Relaxed structures: Cmcm SrSn(111) on I4/mmm Bi2O2Se(101)

3 cells of SrSn(111) on 5 of Bi2O2Se(101), with [10-1] along [1-1-1]; the film is strained by −1.1% and −1.2% in the plane and +0.7% along its normal. The learned potential PET-MAD placed the film on the substrate, for up to three pairs of terminations. DFT then relaxed up to 6 Å on each side of the interface, with the rest of the substrate held and the rest of the film rigid, and the same atoms of each slab alone.

The interface (60 Bi, 60 O, 30 Se, 24 Sn and 24 Sr atoms), relaxed in r2SCAN+rVV10:
198
Lattice="1.9422 6.4131 0 -17.4802 6.4131 0 0 0 48" pbc="T T F"
Bi -0.015 1.358 6.975
Bi -13.611 7.771 6.975
Bi -9.727 7.771 6.975
Bi -5.842 7.771 6.975
Bi -1.958 7.771 6.975
O -5.828 2.594 7.152
O -1.944 2.594 7.152
O -15.54 9.007 7.152
O -11.655 9.007 7.152
O -7.771 9.007 7.152
Se -15.532 5.837 8.075
Se -11.648 5.837 8.075
Se -7.763 5.836 8.075
Se -3.879 5.836 8.075
Se 0.006 5.837 8.075
O -3.885 2.232 8.955
O -0.001 2.232 8.955
O -13.596 8.645 8.955
O -9.712 8.645 8.955
O -5.827 8.645 8.955
Bi -5.829 3.426 9.164
Bi -1.945 3.426 9.164
Bi -15.541 9.839 9.164
Bi -11.656 9.839 9.164
Bi -7.772 9.839 9.164
Bi -0.001 0.46 10.55
Bi -13.597 6.873 10.55
Bi -9.712 6.873 10.55
Bi -5.828 6.873 10.55
Bi -1.943 6.873 10.55
O -1.942 1.754 10.835
O -15.538 8.167 10.835
O -11.653 8.167 10.835
O -7.769 8.167 10.835
O -3.884 8.167 10.835
Se -11.653 4.706 11.755
Se -7.769 4.706 11.755
Se -3.885 4.706 11.755
Se 0 4.706 11.755
Se -13.596 11.119 11.755
O 0 1.205 12.681
O -13.596 7.618 12.681
O -9.711 7.618 12.681
O -5.827 7.618 12.681
O -1.942 7.618 12.681
Bi -5.827 2.407 13.063
Bi -1.942 2.407 13.063
Bi -15.538 8.82 13.063
Bi -11.653 8.82 13.063
Bi -7.769 8.82 13.063
Bi -13.596 5.828 14.15
Bi -9.711 5.828 14.15
Bi -5.827 5.828 14.15
Bi -1.942 5.828 14.15
Bi -15.538 12.241 14.15
O -15.538 7.03 14.532
O -11.653 7.03 14.532
O -7.769 7.03 14.532
O -3.885 7.03 14.532
O 0 7.03 14.532
Se -7.769 3.529 15.457
Se -3.885 3.529 15.457
Se 0 3.529 15.457
Se -13.596 9.942 15.457
Se -9.711 9.942 15.457
O 0 0.029 16.383
O -13.596 6.442 16.383
O -9.711 6.442 16.383
O -5.827 6.442 16.383
O -1.942 6.442 16.383
Bi -1.942 1.231 16.765
Bi -15.538 7.644 16.765
Bi -11.653 7.644 16.765
Bi -7.769 7.644 16.765
Bi -3.885 7.644 16.765
Bi -9.711 4.652 17.852
Bi -5.827 4.652 17.852
Bi -1.942 4.652 17.852
Bi -15.538 11.065 17.852
Bi -11.653 11.065 17.852
O -15.538 5.854 18.234
O -11.653 5.854 18.234
O -7.769 5.854 18.234
O -3.884 5.854 18.234
O 0 5.853 18.234
Se -3.885 2.353 19.16
Se 0 2.353 19.16
Se -13.596 8.766 19.16
Se -9.711 8.766 19.16
Se -5.827 8.766 19.16
O -13.596 5.265 20.085
O -9.711 5.265 20.085
O -5.827 5.265 20.085
O -1.942 5.265 20.085
O -15.538 11.678 20.085
Bi -15.538 6.467 20.467
Bi -11.653 6.467 20.467
Bi -7.769 6.467 20.467
Bi -3.885 6.467 20.467
Bi 0 6.467 20.467
Bi -5.827 3.475 21.554
Bi -1.942 3.475 21.554
Bi -15.538 9.888 21.554
Bi -11.653 9.888 21.554
Bi -7.769 9.888 21.554
O -11.653 4.677 21.936
O -7.769 4.677 21.936
O -3.884 4.677 21.936
O 0 4.677 21.936
O -13.596 11.09 21.936
Se 0.024 1.173 22.815
Se -9.707 7.546 22.774
Se -5.808 7.592 22.817
Se -1.949 7.556 22.785
Se -13.599 7.572 22.855
O -9.663 4.204 23.743
O -5.854 4.162 23.797
O -1.909 4.224 23.772
O -15.554 10.599 23.779
O -11.703 10.589 23.816
Bi -3.845 5.337 24.038
Bi -11.639 5.37 24.025
Bi -0.011 5.486 24.003
Bi -7.785 5.406 24.05
Bi -13.637 11.781 24.07
O -9.699 9.917 25.267
O -3.909 3.499 25.355
Bi -7.78 8.913 25.37
Bi -5.867 2.534 25.45
Bi -2.01 2.495 25.536
Bi -15.564 9.016 25.51
Bi -11.643 8.959 25.493
O -13.613 10.055 25.618
O -7.784 3.729 25.675
O 0.057 3.859 25.675
Se -9.51 6.546 26.456
Se -17.397 6.561 26.812
Se -1.823 6.884 26.837
O -1.968 3.491 27.403
O -8.033 9.704 27.398
O -5.697 3.287 27.496
O -11.217 9.608 27.55
Bi -11.872 5.024 27.585
O -15.709 9.684 27.604
Bi -0.185 4.733 27.654
Bi -4.131 4.902 27.653
Bi -8.199 4.51 27.874
Bi -13.825 11.056 28.011
Se -6.109 6.97 28.058
Se -13.814 6.992 28.187
Sr -9.515 8.415 28.918
Sr -3.483 8.331 29.407
Sr -16.345 8.269 29.464
Sn -10.222 5.259 30.32
Sn -3.802 4.867 30.547
Sn -14.972 11.419 30.689
Sr -13.398 5.999 31.035
Sr -6.819 6.094 30.976
Sn -2.005 2.763 31.248
Sr -0.573 5.882 31.173
Sn -6.667 9.489 31.264
Sn -13.084 9.401 31.376
Sn -3.693 1.841 33.443
Sn -8.242 8.293 33.442
Sn -14.695 8.27 33.471
Sr -9.857 5.303 33.661
Sr -3.403 5.252 33.727
Sr -14.398 11.721 33.822
Sr -6.87 2.828 34.25
Sr -0.389 2.77 34.31
Sr -11.371 9.181 34.348
Sn -13.011 6.167 34.589
Sn -6.536 6.22 34.587
Sn -0.083 6.167 34.613
Sn -8.22 5.118 36.732
Sn -1.746 5.118 36.732
Sn -12.752 11.531 36.732
Sr -3.39 2.093 36.93
Sr -14.396 8.506 36.93
Sr -7.922 8.506 36.93
Sr -11.383 6.016 37.66
Sr -4.909 6.016 37.66
Sr 1.565 6.016 37.66
Sn -6.576 3 37.866
Sn -0.102 3 37.866
Sn -11.107 9.413 37.866
Sn -1.745 1.94 40.071
Sn -12.751 8.353 40.071
Sn -6.277 8.353 40.071
Sr -14.432 5.373 40.217
Sr -7.958 5.373 40.217
Sr -1.484 5.373 40.217
Sr -4.99 2.805 40.933
Sr -15.996 9.219 40.933
Sr -9.522 9.219 40.933
Sn -11.14 6.184 41.069
Sn -4.666 6.184 41.069
Sn 1.808 6.184 41.069

The strained slab of Cmcm SrSn(111) alone (24 Sn and 24 Sr atoms), relaxed in r2SCAN+rVV10:
48
Lattice="1.9422 6.4131 0 -17.4802 6.4131 0 0 0 24" pbc="T T F"
Sn -10.075 5.105 6.611
Sn -3.601 5.105 6.611
Sn -14.607 11.518 6.612
Sr -5.234 2.058 6.688
Sr -16.241 8.471 6.688
Sr -9.766 8.471 6.687
Sr -13.277 5.892 7.425
Sr -6.803 5.892 7.426
Sr -0.329 5.892 7.425
Sn -1.994 2.921 7.628
Sn -13 9.334 7.628
Sn -6.526 9.334 7.628
Sn -3.642 1.842 9.803
Sn -14.648 8.255 9.802
Sn -8.174 8.256 9.802
Sr -9.829 5.242 9.998
Sr -3.355 5.242 9.999
Sr -14.361 11.655 9.999
Sr -6.841 2.748 10.715
Sr -0.367 2.748 10.715
Sr -11.373 9.161 10.715
Sn -12.992 6.14 10.935
Sn -6.518 6.14 10.935
Sn -0.043 6.14 10.935
Sn -8.214 5.104 13.067
Sn -1.74 5.104 13.067
Sn -12.746 11.517 13.067
Sr -3.384 2.079 13.265
Sr -14.39 8.492 13.265
Sr -7.916 8.492 13.265
Sr -11.377 6.001 13.995
Sr -4.903 6.001 13.995
Sr 1.571 6.001 13.995
Sn -6.57 2.986 14.202
Sn -0.095 2.986 14.202
Sn -11.101 9.399 14.202
Sn -1.738 1.926 16.407
Sn -12.745 8.339 16.407
Sn -6.27 8.339 16.407
Sr -14.426 5.359 16.552
Sr -7.952 5.359 16.552
Sr -1.478 5.359 16.552
Sr -4.984 2.791 17.268
Sr -15.99 9.204 17.268
Sr -9.515 9.204 17.268
Sn -11.134 6.17 17.404
Sn -4.66 6.17 17.404
Sn 1.814 6.17 17.404
